Relaxed structures: amorphous Si63Ba37 oxide

A learned potential made each cell by melting and quenching, and DFT then relaxed it at 0 K.

A cell of the glass, with its volume free (Ba14O62Si24), relaxed in r2SCAN+rVV10:
100
Lattice="11.7112 0 0 0 11.7112 0 0 0 11.7112" pbc="T T T"
O 4.159 5.2 0.108
Ba 0.116 7.962 0.182
O 5.766 2.154 0.423
Si 3.253 6.359 0.75
Si 9.196 5.075 0.797
O 9.905 6.48 1.037
O 2.967 1.384 1.431
O 0.883 10.857 1.396
O 5.538 11.314 1.608
Si 5.998 1.218 1.686
Ba 11.365 1.291 1.661
O 2.018 5.719 1.663
O 7.123 9.19 1.85
O 4.259 7.151 1.871
Ba 5.982 4.642 2.042
O 2.746 9.289 2.038
O 7.587 1.167 2.07
O 8.572 4.342 2.065
Si 1.265 9.882 2.6
O 0.374 3.786 2.686
Si 6.203 10.173 2.669
Si 3.473 2.029 2.781
O 3.122 3.639 2.809
Si 1.734 4.575 2.821
Si 3.797 8.369 2.838
O 0.259 8.672 2.78
O 5.132 1.898 2.93
Ba 9.451 8.527 2.87
O 9.579 11.244 2.96
Si 8.288 0.368 3.356
O 4.981 9.341 3.391
O 6.996 11.056 3.813
O 1.723 10.648 4.002
O 2.95 1.318 4.145
O 3.009 7.818 4.148
Ba 9.73 4.05 4.241
O 0.242 1.161 4.289
O 1.792 5.369 4.298
O 4.395 5.734 4.53
Si 1.632 0.472 4.58
O 8.536 1.408 4.555
O 6.383 4.002 4.594
Si 2.934 6.372 4.917
O 9.597 6.737 4.88
Si 5.246 4.687 5.44
Ba 6.221 1.434 5.878
O 4.171 3.639 6.126
O 1.876 0.209 6.182
Ba 10.349 0.361 6.202
Si 9.461 7.163 6.387
Ba 3.023 9.404 6.385
O 2.665 6.64 6.46
O 10.601 3.138 6.707
O 5.8 5.536 6.735
O 8.234 4.318 6.847
O 9.922 8.673 6.827
O 7.951 6.945 6.999
Ba 1.07 4.582 7.103
O 0.667 9.633 7.147
O 5.09 11.24 7.155
Si 7.279 5.518 7.37
O 10.394 6.196 7.411
O 8.449 1.777 7.545
Si 9.225 3.17 7.527
O 2.669 2.232 7.628
Si 2.061 0.74 7.692
Si 3.963 3.283 7.735
Si 11.075 9.223 7.902
O 0.556 0.904 8.311
O 5.259 2.609 8.338
O 3.285 4.46 8.592
Si 4.573 10.944 8.644
O 2.917 11.428 8.579
O 10.365 10.469 8.666
O 4.401 9.348 8.94
O 7.037 5.321 8.964
Si 10.458 6.637 8.983
O 11.311 8.009 9.033
O 9.444 3.681 9.112
Ba 4.245 6.797 9.287
O 11.325 5.468 9.724
O 9.05 6.824 9.72
Si 0.329 1.329 9.881
Ba 7.166 1.886 9.902
O 0.163 2.978 9.855
O 5.177 11.676 9.958
Si 10.668 4.003 10.13
O 8.317 11.393 10.052
Si 7.598 6.219 10.225
Si 9.837 10.929 10.184
O 10.68 0.665 10.454
O 6.51 7.306 10.536
O 1.581 1.071 10.793
Ba 3.495 2.863 10.94
Ba 6.782 9.729 11.02
O 10.112 9.801 11.266
O 2.67 7.397 11.388
O 7.887 5.201 11.458
Ba 3.047 10.899 11.605
O 10.184 3.995 11.659
